Relaxed surfaces of CsBe6Si9P15 (Cm)

Miller indices refer to the conventional cell with roughly a = 86.2 Å, b = 3.6 Å, c = 7.3 Å, beta = 92.4°. A slab's termination, or an adsorbate's site, needn't be the most stable one. Unless it was free, the lattice is the bulk crystal's, which may come from another functional.

A (910) slab (48 Be, 8 Cs, 120 P and 72 Si atoms), relaxed in r2SCAN+rVV10 with the first 92 atoms held:
248
Lattice="7.284 0 0 -1.8165 45.9844 0 0 0 29.7358" pbc="T T F"
Cs 4.556 18.365 12.477
P 0.915 18.526 12.537
Si -0.905 39.013 12.556
Si 2.737 39.013 12.556
Si 0.911 3.825 12.773
Si 4.553 3.829 12.774
P 0.916 29.48 12.813
P 4.558 29.484 12.815
P 0.916 40.28 13.032
P 4.558 40.281 13.032
P 4.554 14.824 13.066
Cs 0.913 14.986 13.126
Be 0.916 25.207 13.127
Be 4.558 25.195 13.123
P 2.73 5.095 13.249
P 6.377 5.095 13.249
Be 0.916 35.999 13.343
Be 4.558 35.999 13.342
P -0.908 26.302 13.538
P 2.739 26.302 13.538
Be 2.733 0.813 13.56
Be 6.374 0.813 13.56
P -0.905 37.101 13.756
P 2.737 37.101 13.756
P 2.634 11.833 13.861
P 6.473 11.832 13.86
Si 2.721 22.185 13.911
Si 6.395 22.185 13.911
P 0.911 1.913 13.973
P 4.553 1.916 13.974
Si -0.905 32.983 14.128
Si 2.736 32.983 14.128
Si 4.553 12.952 14.281
Si -0.905 43.782 14.346
Si 2.737 43.781 14.346
P 4.558 23.441 14.382
P 0.916 23.466 14.392
Si 0.911 8.604 14.566
Si 4.553 8.583 14.559
P 0.916 34.251 14.604
P 4.558 34.25 14.604
Si 0.916 19.135 14.684
P 0.916 45.049 14.821
P 4.557 45.049 14.821
Be 0.916 29.968 14.914
Be 4.558 29.97 14.915
Si 2.746 9.912 15.058
Si 6.36 9.912 15.058
P 2.83 20.266 15.108
P 6.286 20.266 15.109
Be 0.916 40.767 15.132
Be 4.558 40.767 15.132
Be 2.73 5.581 15.35
Be 6.377 5.581 15.35
P -0.905 31.07 15.328
P 2.736 31.07 15.328
P -0.905 41.869 15.546
P 2.737 41.868 15.546
Si -0.907 26.953 15.701
Si 2.739 26.953 15.701
P 0.912 6.684 15.764
P 4.553 6.669 15.758
Cs 4.556 17.103 15.839
P 0.915 17.264 15.9
Si -0.905 37.751 15.918
Si 2.737 37.751 15.918
Si 0.911 2.563 16.135
Si 4.553 2.567 16.136
P 0.916 28.218 16.176
P 4.558 28.222 16.177
P 4.554 13.562 16.428
P 0.916 39.018 16.394
P 4.558 39.018 16.394
Cs 0.913 13.724 16.488
Be 0.916 23.945 16.49
Be 4.558 23.933 16.485
P 2.73 3.833 16.611
P 6.377 3.833 16.611
Be 0.916 34.737 16.705
Be 4.558 34.737 16.705
P -0.908 25.04 16.901
P 2.739 25.04 16.9
Be 0.916 45.535 16.922
Be 4.557 45.535 16.922
P -0.905 35.838 17.118
P 2.737 35.839 17.118
P 2.634 10.571 17.223
P 6.473 10.57 17.223
P 0.911 0.651 17.335
P 4.553 0.654 17.336
Si 2.721 20.923 17.273
Si 6.395 20.923 17.273
P -0.179 22.312 8.513
P 2.047 22.318 8.519
P -0.903 33.783 8.511
P 2.736 33.777 8.51
Si 2.744 29.353 8.566
Si 0.858 12.023 8.708
Si 4.411 11.955 8.663
Cs 4.633 19.532 8.701
Be 0.911 32.748 8.661
Be 4.565 32.756 8.659
P -0.909 44.624 8.733
P 2.733 44.604 8.729
Cs 1.276 15.623 8.831
Si 2.735 40.174 8.808
Be 0.902 43.578 8.889
Be 4.565 43.578 8.889
Si 4.516 5.149 8.988
Be 6.315 8.548 9.088
Be 2.65 8.567 9.098
P 4.486 9.607 9.052
P 0.824 9.667 9.087
P 0.94 20.469 9.15
Si -0.908 29.712 9.351
P 1.012 30.719 9.352
P 4.462 30.731 9.351
Si 0.876 5.393 9.613
P 4.958 16.161 9.582
Si -0.907 40.528 9.61
P 1 41.549 9.566
P 4.47 41.549 9.566
P 2.758 6.534 9.788
P 6.266 6.522 9.789
P 2.672 12.617 10.106
P 6.172 12.608 10.137
Be 4.533 26.549 10.117
P -0.913 27.604 10.14
Be 0.945 26.616 10.153
P 2.751 27.64 10.151
Be 0.952 37.353 10.337
Be 4.521 37.353 10.338
P -0.906 38.4 10.32
P 2.736 38.452 10.351
Be 2.752 2.246 10.527
Be 6.324 2.247 10.527
P 0.895 3.321 10.514
P 4.536 3.375 10.531
Si -0.793 23.323 10.541
Si 2.638 23.335 10.545
Si -0.905 34.244 10.637
Si 2.736 34.25 10.634
P 4.568 24.548 10.761
Si 2.732 45.093 10.847
Si 4.975 14.558 10.908
Si -0.911 45.092 10.853
P 0.916 24.704 11.013
P 0.912 35.476 11.239
P 4.561 35.475 11.239
Si 4.47 9.748 11.303
Si 0.842 9.815 11.34
P 2.725 0.356 11.444
P 6.369 0.357 11.444
Si 0.923 20.459 11.502
Be 0.91 31.26 11.555
Be 4.563 31.262 11.555
Si 2.684 11.107 11.754
Si 6.262 11.075 11.787
P 2.875 21.506 11.783
P 6.251 21.498 11.782
Be 0.907 42.074 11.778
Be 4.562 42.073 11.778
P 2.736 32.365 11.943
Be 2.695 6.81 11.991
Be 6.359 6.81 11.992
P -0.905 32.367 11.951
P -0.908 43.203 12.165
P 2.734 43.197 12.153
P 4.523 7.838 12.432
P 0.882 7.878 12.436
Si -0.908 28.222 12.391
Si 2.74 28.215 12.355
Si -0.903 31.708 17.493
Si 2.735 31.709 17.493
Si 4.563 11.683 17.609
P 0.916 22.203 17.743
Si -0.906 42.509 17.708
Si 2.736 42.508 17.709
P 4.557 22.207 17.803
Si 4.432 7.191 17.865
Si 0.779 7.311 17.891
Si 0.918 17.936 17.998
P 0.916 32.984 18.002
P 4.558 32.98 18.001
P 0.916 43.788 18.218
P 4.557 43.788 18.217
Si 2.663 8.577 18.344
Si 6.155 8.64 18.403
P 2.846 19.015 18.426
P 6.273 19.014 18.426
Be 0.916 28.553 18.366
Be 4.558 28.582 18.355
Be 0.915 39.37 18.562
Be 4.558 39.37 18.562
P -0.901 29.746 18.668
P 2.733 29.746 18.668
Be 6.354 4.248 18.834
Be 2.701 4.253 18.831
P -0.906 40.549 18.886
P 2.736 40.548 18.885
Si -0.928 25.673 19.094
Si 2.762 25.67 19.092
P 4.534 5.442 19.203
P 0.876 5.554 19.26
Si -0.905 36.483 19.308
Si 2.737 36.482 19.306
P 0.92 16.216 19.43
Si 0.895 1.322 19.518
Si 4.537 1.329 19.515
P 0.917 26.845 19.716
P 4.558 26.897 19.712
P 4.626 12.02 19.856
Be 0.917 22.667 19.886
P 0.916 37.686 19.931
P 4.558 37.686 19.931
Cs 4.566 16.068 19.972
P 2.778 23.599 19.97
P 6.342 23.602 19.97
P 2.709 2.523 20.149
Si 4.694 9.843 20.077
Be 4.561 22.473 20.067
P 6.363 2.52 20.153
Be 0.915 33.457 20.172
Be 4.559 33.457 20.17
P -0.905 34.476 20.33
P 2.737 34.472 20.327
Cs 0.986 11.626 20.445
Be 0.904 44.266 20.39
Be 4.542 44.268 20.389
P -0.919 45.284 20.518
P 2.722 45.292 20.524
P 2.907 8.44 20.627
Si -0.766 19.698 20.595
Si 2.602 19.699 20.595
Si -0.904 30.846 20.579
Si 2.737 30.843 20.58
P 6.378 8.323 20.694
Si 2.735 41.647 20.792
Si -0.907 41.651 20.791
Si 0.919 17.906 20.857
Si 4.583 6.836 21.065
Si 1 6.876 21.156
P 0.917 21.021 21.248
P 4.56 20.604 21.36
P 0.916 31.6 21.595
P 4.558 31.6 21.594
P 0.914 42.415 21.805
P 4.554 42.416 21.805

A (512) slab (60 Be, 10 Cs, 150 P and 90 Si atoms), relaxed in r2SCAN+rVV10 with the first 115 atoms held:
310
Lattice="10.2297 0 0 5.0104 43.7287 0 0 0 29.0203" pbc="T T F"
P 4.65 35.877 12.204
P 9.764 35.877 12.204
P 3.492 14.273 12.319
Si 5.945 29.307 12.331
Si 11.062 29.306 12.333
P 2.162 7.639 12.367
P 7.274 7.64 12.364
P 4.619 22.726 12.392
Si 3.457 1.069 12.494
Si 8.572 1.068 12.494
P 9.866 22.703 12.521
P 7.207 38.211 12.62
P 12.322 38.211 12.62
P 11.094 16.768 12.693
Cs 5.98 16.937 12.724
P 4.718 9.974 12.782
P 9.833 9.959 12.779
Be 8.504 31.813 12.779
Be 13.618 31.816 12.779
Be 0.9 3.576 12.94
Be 6.015 3.576 12.941
P 7.243 25.416 12.938
P 12.358 25.389 12.933
P 9.764 40.891 13.097
P 14.879 40.891 13.097
Si 5.946 34.32 13.226
Si 11.061 34.321 13.225
Si 2.151 12.707 13.258
Si 7.285 12.704 13.278
P 4.684 27.735 13.349
Si 3.457 6.08 13.387
Si 8.572 6.084 13.387
P 9.802 27.734 13.353
Si 5.982 21.3 13.503
P 7.207 43.225 13.513
P 12.322 43.225 13.513
Si 9.833 15.239 13.719
Be 8.504 36.829 13.672
Be 13.619 36.828 13.672
Be 6.013 8.59 13.832
Be 11.132 8.59 13.836
P 7.243 30.413 13.828
P 12.358 30.417 13.829
Si 8.528 23.846 13.946
P 4.754 2.176 13.99
P 9.869 2.177 13.99
Si 3.436 23.842 13.968
Si 5.946 39.334 14.118
Si 11.061 39.335 14.119
P 4.686 32.748 14.244
P 9.8 32.749 14.244
Si 3.457 11.105 14.282
Si 8.572 11.083 14.278
P 2.197 4.509 14.406
P 7.312 4.512 14.406
Be 11.097 26.345 14.402
Be 5.982 26.359 14.404
Cs 9.835 19.604 14.499
P 4.721 19.773 14.53
Be 8.504 41.843 14.565
Be 13.619 41.843 14.565
P 5.945 13.849 14.7
P 7.243 35.429 14.721
P 12.358 35.428 14.721
P 11.2 13.825 14.836
Si 3.423 28.858 14.848
P 4.753 7.191 14.882
P 9.871 7.191 14.885
P 12.327 22.277 14.91
Si 8.541 28.858 14.851
Si 0.936 0.62 15.012
Si 6.051 0.619 15.011
P 7.345 22.254 15.038
P 4.685 37.762 15.137
P 9.8 37.763 15.137
P 8.573 16.319 15.211
Cs 3.458 16.489 15.242
P 2.197 9.526 15.299
P 7.312 9.51 15.296
Be 5.982 31.365 15.296
Be 11.097 31.367 15.297
Be 3.494 3.128 15.459
Be 8.608 3.128 15.458
P 9.836 24.94 15.45
P 4.721 24.967 15.455
P 7.243 40.443 15.614
P 12.358 40.443 15.615
Si 8.539 33.872 15.743
Si 13.655 33.872 15.743
Si 4.764 12.255 15.795
Si 9.859 12.258 15.776
Si 0.936 5.632 15.904
Si 6.051 5.636 15.905
P 7.281 27.285 15.87
P 12.392 27.286 15.867
Si 3.461 20.852 16.021
P 9.8 42.776 16.03
P 14.915 42.777 16.03
Si 7.312 14.79 16.237
Be 5.982 36.38 16.19
Be 11.097 36.38 16.19
Be 3.492 8.142 16.35
P 4.721 29.964 16.345
P 9.836 29.968 16.346
Be 8.61 8.141 16.353
P 2.233 1.728 16.508
P 7.347 1.728 16.507
Si 6.007 23.397 16.463
Si 11.144 23.394 16.485
Si 8.54 38.886 16.636
Si 13.654 38.886 16.636
Si 6.051 10.635 16.795
Si 11.166 10.657 16.799
P 7.278 32.3 16.761
P 12.394 32.3 16.762
P 5.195 29.201 8.38
P 10.379 29.076 8.525
P 2.696 0.923 8.602
P 7.812 0.924 8.604
P 6.787 30.768 8.707
Cs 5.487 20.179 8.788
P 11.838 30.692 8.786
Si 5.386 35.595 8.836
Si 10.499 35.602 8.832
P 4.227 2.512 8.936
P 9.342 2.513 8.939
Si 8.637 24.656 8.851
Si 2.842 7.411 9.045
Si 2.725 12.609 8.988
Be 9.017 37.259 9.009
Be 14.135 37.253 9.012
Si 7.946 7.415 9.051
Si 7.832 12.72 9.103
Si 5.403 16.293 9.128
Si 10.182 22.947 9.093
Si 6.487 39.747 9.05
Si 11.619 39.732 9.057
Be 1.355 9.073 9.219
Be 6.473 9.098 9.227
P 4.645 33.591 9.178
P 9.747 33.599 9.172
P 2.101 5.395 9.328
P 7.204 5.398 9.324
Si 12.853 25.592 9.27
P 9.691 20.875 9.453
Be 11.168 27.301 9.486
P 11.312 14.295 9.582
Cs 9.132 17.159 9.574
P 6.106 14.228 9.723
Be 5.701 27.617 9.655
P 7.309 36.268 9.69
P 12.423 36.268 9.688
P 12.305 23.398 9.772
Si 3.448 29.734 9.778
Si 8.513 29.731 9.787
Be 8.29 43.045 9.82
Be 13.405 43.045 9.82
Si 0.91 1.516 9.949
P 4.764 8.092 9.882
P 9.875 8.081 9.872
P 7.082 23.245 9.857
Si 6.024 1.517 9.95
P 3.48 16.943 9.98
P 4.695 38.843 10.058
P 9.813 38.845 10.057
P 2.124 10.692 10.232
P 7.242 10.747 10.223
Be 5.956 32.138 10.201
Be 11.028 32.154 10.21
P 4.635 25.883 10.299
Be 3.404 3.961 10.367
Be 8.518 3.967 10.365
P 9.799 25.899 10.416
P 7.186 41.345 10.525
P 12.302 41.344 10.525
Si 4.399 13.102 10.619
Si 9.639 13.208 10.651
Si 8.507 34.642 10.732
Si 13.623 34.64 10.727
Si 0.867 6.444 10.896
Si 5.976 6.444 10.897
P 7.31 28.137 10.889
P 12.461 28.169 10.926
Si 8.355 21.794 11.026
Be 5.947 37.277 11.134
Be 11.063 37.277 11.134
P 9.861 43.632 11.052
P 14.977 43.632 11.052
Si 2.084 15.58 11.182
Be 3.378 9.144 11.294
Be 8.499 9.144 11.28
P 4.628 30.89 11.347
P 9.725 30.875 11.346
Si 5.919 24.326 11.423
P 2.128 2.65 11.503
P 7.244 2.651 11.503
Si 11.028 24.334 11.453
Si 8.484 39.818 11.615
Si 13.598 39.818 11.617
Si 5.819 11.614 11.731
Si 10.942 11.584 11.708
Cs 2.312 20.05 11.664
P 7.176 33.134 11.716
P 12.288 33.133 11.711
P 4.678 4.903 11.873
P 9.794 4.906 11.872
Be 3.429 26.776 11.931
Be 8.536 26.775 11.919
P 7.212 20.178 12.025
Be 5.95 42.244 12.081
Be 11.065 42.244 12.08
P 8.444 14.356 12.21
Be 8.538 25.873 16.946
Be 3.462 25.961 16.884
P 4.782 4.092 16.959
P 9.888 4.103 16.977
Be 6.011 41.371 17.08
Be 11.125 41.371 17.08
Cs 6.891 19.012 17.162
P 9.758 21.815 17.169
P 4.686 34.953 17.192
P 9.802 34.951 17.193
P 2.202 6.73 17.343
P 3.447 13.281 17.259
P 2.289 19.356 17.254
Si 6.013 28.388 17.303
Si 11.121 28.373 17.314
P 7.304 6.745 17.357
P 8.695 13.337 17.395
Si 3.569 0.26 17.572
Si 8.683 0.26 17.572
P 4.736 21.896 17.627
P 7.395 37.304 17.644
P 12.51 37.304 17.643
P 4.908 9.068 17.841
P 10.03 9.057 17.784
P 6.037 15.735 17.907
Cs 11.103 16.033 17.878
P 12.394 24.628 17.878
Be 8.649 30.998 17.892
Be 13.752 30.991 17.889
Be 6.07 2.676 18.049
Be 0.958 2.677 18.053
P 7.323 24.421 18.058
P 4.819 39.815 18.124
P 9.934 39.815 18.123
Si 2.351 11.629 18.323
Si 5.907 33.403 18.288
Si 11.029 33.406 18.288
Si 3.381 5.142 18.433
Si 8.454 5.134 18.441
Si 7.519 11.616 18.355
Si 11.18 20.664 18.44
P 4.719 26.902 18.405
P 9.78 26.905 18.434
P 7.422 42.244 18.495
P 12.536 42.244 18.495
Be 8.637 35.895 18.727
Be 13.752 35.896 18.727
Si 4.882 14.009 18.818
P 7.158 29.573 18.842
Be 1.072 7.655 18.88
Be 6.125 7.658 18.902
Si 8.784 22.819 18.893
P 12.28 29.542 18.856
P 4.89 1.118 19.111
P 10.008 1.114 19.111
Si 3.422 23.208 19.058
Be 10.88 25.194 19.187
Si 6.194 38.371 19.203
Si 11.308 38.371 19.202
Be 5.678 25.108 19.281
Si 3.596 9.96 19.402
Be 3.449 2.449 19.532
Be 8.567 2.44 19.538
Si 9.084 10.189 19.467
Si 3.975 28.714 19.502
Si 9.051 28.741 19.549
P 4.496 32.164 19.461
P 9.631 32.158 19.465
Be 8.624 40.847 19.486
Be 13.738 40.847 19.486
P 7.143 3.84 19.631
P 2.036 3.855 19.611
P 6.88 34.987 19.627
P 11.996 34.989 19.629
P 9.493 6.791 19.701
Be 5.443 30.416 19.737
P 4.398 6.7 19.783
P 9.64 19.584 19.774
Be 10.576 30.409 19.752
P 6.283 12.647 19.943
P 11.603 12.917 19.858
P 5.284 36.395 19.936
P 10.397 36.395 19.936
Si 5.755 41.488 19.872
Si 10.869 41.488 19.873
P 7.989 8.221 20.099
P 8.118 20.95 20.055
P 11.942 22.013 20.121
P 2.764 8.065 20.259
P 10.322 23.551 20.427
P 4.473 24.201 20.649
P 7.113 39.808 20.643
P 12.228 39.807 20.643
P 3.355 13.662 20.717
Si 4.471 11.662 20.812
Cs 8.474 15.137 20.751
Si 10.395 11.465 21.148
Cs 4.794 20.885 21.569

A (512) slab (60 Be, 10 Cs, 150 P and 90 Si atoms), relaxed in r2SCAN+rVV10 with the first 115 atoms held:
310
Lattice="10.2297 0 0 5.0104 43.7287 0 0 0 29.0203" pbc="T T F"
P 4.65 35.877 12.204
P 9.764 35.877 12.204
P 3.492 14.273 12.319
Si 5.945 29.307 12.331
Si 11.062 29.306 12.333
P 2.162 7.639 12.367
P 7.274 7.64 12.364
P 4.619 22.726 12.392
Si 3.457 1.069 12.494
Si 8.572 1.068 12.494
P 9.866 22.703 12.521
P 7.207 38.211 12.62
P 12.322 38.211 12.62
P 11.094 16.768 12.693
Cs 5.98 16.937 12.724
P 4.718 9.974 12.782
P 9.833 9.959 12.779
Be 8.504 31.813 12.779
Be 13.618 31.816 12.779
Be 0.9 3.576 12.94
Be 6.015 3.576 12.941
P 7.243 25.416 12.938
P 12.358 25.389 12.933
P 9.764 40.891 13.097
P 14.879 40.891 13.097
Si 5.946 34.32 13.226
Si 11.061 34.321 13.225
Si 2.151 12.707 13.258
Si 7.285 12.704 13.278
P 4.684 27.735 13.349
Si 3.457 6.08 13.387
Si 8.572 6.084 13.387
P 9.802 27.734 13.353
Si 5.982 21.3 13.503
P 7.207 43.225 13.513
P 12.322 43.225 13.513
Si 9.833 15.239 13.719
Be 8.504 36.829 13.672
Be 13.619 36.828 13.672
Be 6.013 8.59 13.832
Be 11.132 8.59 13.836
P 7.243 30.413 13.828
P 12.358 30.417 13.829
Si 8.528 23.846 13.946
P 4.754 2.176 13.99
P 9.869 2.177 13.99
Si 3.436 23.842 13.968
Si 5.946 39.334 14.118
Si 11.061 39.335 14.119
P 4.686 32.748 14.244
P 9.8 32.749 14.244
Si 3.457 11.105 14.282
Si 8.572 11.083 14.278
P 2.197 4.509 14.406
P 7.312 4.512 14.406
Be 11.097 26.345 14.402
Be 5.982 26.359 14.404
Cs 9.835 19.604 14.499
P 4.721 19.773 14.53
Be 8.504 41.843 14.565
Be 13.619 41.843 14.565
P 5.945 13.849 14.7
P 7.243 35.429 14.721
P 12.358 35.428 14.721
P 11.2 13.825 14.836
Si 3.423 28.858 14.848
P 4.753 7.191 14.882
P 9.871 7.191 14.885
P 12.327 22.277 14.91
Si 8.541 28.858 14.851
Si 0.936 0.62 15.012
Si 6.051 0.619 15.011
P 7.345 22.254 15.038
P 4.685 37.762 15.137
P 9.8 37.763 15.137
P 8.573 16.319 15.211
Cs 3.458 16.489 15.242
P 2.197 9.526 15.299
P 7.312 9.51 15.296
Be 5.982 31.365 15.296
Be 11.097 31.367 15.297
Be 3.494 3.128 15.459
Be 8.608 3.128 15.458
P 9.836 24.94 15.45
P 4.721 24.967 15.455
P 7.243 40.443 15.614
P 12.358 40.443 15.615
Si 8.539 33.872 15.743
Si 13.655 33.872 15.743
Si 4.764 12.255 15.795
Si 9.859 12.258 15.776
Si 0.936 5.632 15.904
Si 6.051 5.636 15.905
P 7.281 27.285 15.87
P 12.392 27.286 15.867
Si 3.461 20.852 16.021
P 9.8 42.776 16.03
P 14.915 42.777 16.03
Si 7.312 14.79 16.237
Be 5.982 36.38 16.19
Be 11.097 36.38 16.19
Be 3.492 8.142 16.35
P 4.721 29.964 16.345
P 9.836 29.968 16.346
Be 8.61 8.141 16.353
P 2.233 1.728 16.508
P 7.347 1.728 16.507
Si 6.007 23.397 16.463
Si 11.144 23.394 16.485
Si 8.54 38.886 16.636
Si 13.654 38.886 16.636
Si 6.051 10.635 16.795
Si 11.166 10.657 16.799
P 7.278 32.3 16.761
P 12.394 32.3 16.762
P 5.196 29.2 8.375
P 10.386 29.076 8.54
P 2.695 0.923 8.602
P 7.81 0.924 8.604
P 6.787 30.773 8.7
Cs 5.484 20.182 8.785
P 11.835 30.689 8.799
Si 5.384 35.6 8.829
Si 10.499 35.607 8.83
P 4.225 2.513 8.936
P 9.339 2.513 8.939
Si 8.638 24.655 8.85
Si 2.842 7.411 9.045
Si 2.714 12.622 9.034
Be 9.014 37.261 9.008
Be 14.132 37.258 9.01
Si 6.494 39.743 9.046
Si 11.607 39.745 9.046
Si 7.947 7.416 9.052
Si 7.839 12.716 9.082
Si 5.394 16.298 9.123
Si 10.182 22.946 9.095
Be 1.356 9.073 9.219
Be 6.472 9.096 9.224
P 4.645 33.595 9.176
P 9.744 33.604 9.169
P 2.099 5.396 9.327
P 7.205 5.399 9.324
Si 12.857 25.588 9.278
P 9.692 20.874 9.451
Be 11.177 27.291 9.484
P 11.302 14.295 9.583
Cs 9.125 17.167 9.579
P 6.125 14.248 9.737
Be 5.702 27.618 9.654
P 7.306 36.271 9.689
P 12.423 36.269 9.689
P 12.306 23.395 9.774
Si 3.455 29.73 9.778
Si 8.506 29.737 9.788
Be 8.289 43.044 9.82
Be 13.404 43.043 9.821
Si 0.91 1.515 9.949
Si 6.023 1.516 9.949
P 4.764 8.091 9.882
P 9.876 8.083 9.873
P 7.083 23.245 9.855
P 3.469 16.941 9.975
P 4.698 38.845 10.057
P 9.813 38.844 10.058
P 2.12 10.695 10.239
P 7.244 10.744 10.215
Be 5.955 32.142 10.198
Be 11.023 32.164 10.212
P 4.638 25.883 10.298
Be 3.403 3.962 10.367
Be 8.517 3.967 10.365
P 9.8 25.899 10.415
P 7.188 41.343 10.525
P 12.303 41.343 10.526
Si 4.426 13.115 10.625
Si 9.623 13.203 10.647
Si 8.505 34.645 10.731
Si 13.623 34.641 10.727
Si 0.866 6.444 10.896
Si 5.977 6.443 10.897
P 7.31 28.137 10.887
P 12.462 28.168 10.927
Si 8.355 21.793 11.025
Be 5.945 37.278 11.133
Be 11.061 37.278 11.134
P 9.86 43.632 11.053
P 14.976 43.631 11.053
Si 2.084 15.58 11.184
Be 3.382 9.141 11.294
Be 8.498 9.145 11.28
P 4.63 30.891 11.346
P 9.725 30.876 11.346
Si 5.921 24.324 11.423
P 2.127 2.65 11.503
P 7.243 2.651 11.503
Si 11.028 24.334 11.454
Si 8.484 39.818 11.615
Si 13.599 39.818 11.615
Si 5.827 11.607 11.729
Si 10.935 11.591 11.714
Cs 2.312 20.053 11.666
P 7.177 33.135 11.716
P 12.289 33.133 11.711
P 4.678 4.903 11.873
P 9.793 4.906 11.872
Be 3.43 26.775 11.932
Be 8.537 26.776 11.919
P 7.211 20.178 12.023
Be 5.951 42.244 12.08
Be 11.065 42.244 12.08
P 8.442 14.357 12.21
Be 8.538 25.871 16.948
Be 3.463 25.963 16.883
P 4.78 4.093 16.958
P 9.887 4.104 16.976
Be 6.011 41.371 17.079
Be 11.125 41.371 17.079
Cs 6.892 19.008 17.155
P 9.761 21.814 17.169
P 4.687 34.954 17.192
P 9.802 34.952 17.193
P 2.201 6.732 17.344
P 3.447 13.283 17.257
P 2.291 19.355 17.251
Si 6.015 28.389 17.304
Si 11.118 28.371 17.316
P 7.301 6.749 17.357
P 8.696 13.337 17.395
Si 3.569 0.261 17.571
Si 8.684 0.261 17.571
P 4.737 21.892 17.623
P 7.395 37.302 17.643
P 12.51 37.302 17.643
P 4.905 9.066 17.84
P 10.031 9.053 17.782
P 6.034 15.736 17.903
Cs 11.1 16.053 17.885
P 12.399 24.631 17.877
Be 8.647 30.997 17.891
Be 13.75 30.989 17.888
Be 6.071 2.677 18.048
Be 0.958 2.68 18.052
P 7.326 24.415 18.058
P 4.821 39.813 18.125
P 9.935 39.813 18.125
Si 2.348 11.633 18.326
Si 5.906 33.4 18.288
Si 11.027 33.401 18.288
Si 3.383 5.147 18.435
Si 8.457 5.143 18.442
Si 7.524 11.612 18.353
Si 11.174 20.652 18.445
P 4.72 26.902 18.403
P 9.78 26.903 18.434
P 7.423 42.244 18.494
P 12.537 42.244 18.494
Be 8.639 35.894 18.727
Be 13.754 35.895 18.728
Si 4.883 14.009 18.816
P 7.165 29.57 18.841
Be 1.073 7.655 18.883
Be 6.128 7.662 18.905
Si 8.781 22.804 18.901
P 12.283 29.538 18.854
P 4.891 1.118 19.11
P 10.008 1.116 19.11
Si 3.419 23.197 19.051
Be 10.877 25.192 19.179
Si 6.194 38.367 19.205
Si 11.308 38.367 19.205
Be 5.679 25.114 19.271
Si 3.59 9.956 19.4
Be 8.567 2.444 19.533
Be 3.451 2.451 19.53
Si 9.086 10.186 19.464
Si 3.973 28.706 19.518
P 4.499 32.157 19.46
P 9.632 32.152 19.464
Be 8.624 40.847 19.486
Be 13.739 40.847 19.485
P 7.144 3.844 19.626
P 2.036 3.856 19.609
Si 9.051 28.726 19.569
P 6.879 34.986 19.624
P 11.996 34.988 19.626
P 9.492 6.791 19.712
P 9.623 19.544 19.735
Be 5.449 30.408 19.738
P 4.4 6.7 19.789
Be 10.576 30.4 19.751
P 6.29 12.65 19.94
P 11.599 12.926 19.856
P 5.285 36.392 19.945
P 10.399 36.392 19.945
Si 5.756 41.486 19.87
Si 10.871 41.487 19.87
P 8.097 20.919 20.026
P 7.987 8.226 20.109
P 11.942 22.012 20.115
P 2.762 8.064 20.267
P 10.322 23.554 20.418
P 4.513 24.154 20.64
P 7.114 39.806 20.642
P 12.229 39.806 20.641
P 3.359 13.662 20.713
Cs 8.461 15.173 20.739
Si 4.473 11.666 20.789
Si 10.428 11.438 21.146
Cs 4.774 20.803 21.493
